Relaxed structures: Fm-3m Ir(111) on Fm-3m Na2S(111)

3 cells of Ir(111) on 1 of Na2S(111), with [11-2] along [10-1]; the film is strained by −2.5% and −2.5% in the plane and +1.4% along its normal. The learned potential PET-MAD placed the film on the substrate, for up to three pairs of terminations. DFT then relaxed up to 6 Å on each side of the interface, with the rest of the substrate held and the rest of the film rigid, and the same atoms of each slab alone.

The interface (Ir18Na10S5), relaxed in r2SCAN+rVV10:
33
Lattice="4.5791 0 0 -2.2896 3.9656 0 0 0 44.8" pbc="T T F"
Na 2.295 1.322 7.151
S 0.008 2.645 8.004
Na 0.011 0.006 8.981
Na -0.006 2.64 10.833
S 0 0 11.765
Na 2.29 1.322 12.7
Na 0 0 14.569
S 2.29 1.322 15.504
Na 0 2.644 16.438
Na 2.29 1.322 18.308
S -0.003 2.648 19.244
Na 4.575 0.006 20.153
Na -0.013 2.665 22.059
S -0.013 0.023 22.958
Na 2.272 1.346 23.817
Ir 2.921 0.05 26.547
Ir 0.619 1.377 26.536
Ir 2.919 2.711 26.542
Ir 2.155 1.387 28.737
Ir -0.134 2.707 28.746
Ir 4.447 0.064 28.767
Ir 1.397 0.069 30.977
Ir 3.685 1.391 30.978
Ir 1.395 2.711 30.974
Ir 2.917 0.061 33.228
Ir 0.627 1.383 33.228
Ir 2.917 2.705 33.228
Ir 4.446 0.059 35.453
Ir 2.156 1.381 35.453
Ir -0.133 2.703 35.453
Ir 1.391 0.058 37.654
Ir 3.68 1.38 37.654
Ir 1.391 2.701 37.654

The strained slab of Fm-3m Ir(111) alone (Ir18), relaxed in r2SCAN+rVV10:
18
Lattice="4.5791 0 0 -2.2896 3.9656 0 0 0 25.6" pbc="T T F"
Ir 2.913 0.064 7.245
Ir 0.624 1.386 7.245
Ir 2.913 2.708 7.245
Ir 4.443 0.071 9.449
Ir 2.153 1.392 9.449
Ir -0.136 2.714 9.449
Ir 1.394 0.077 11.677
Ir 3.683 1.399 11.677
Ir 1.394 2.721 11.677
Ir 2.913 0.068 13.928
Ir 0.624 1.39 13.928
Ir 2.913 2.712 13.928
Ir 4.442 0.067 16.153
Ir 2.152 1.388 16.153
Ir -0.137 2.71 16.153
Ir 1.387 0.065 18.354
Ir 3.677 1.387 18.354
Ir 1.387 2.709 18.354
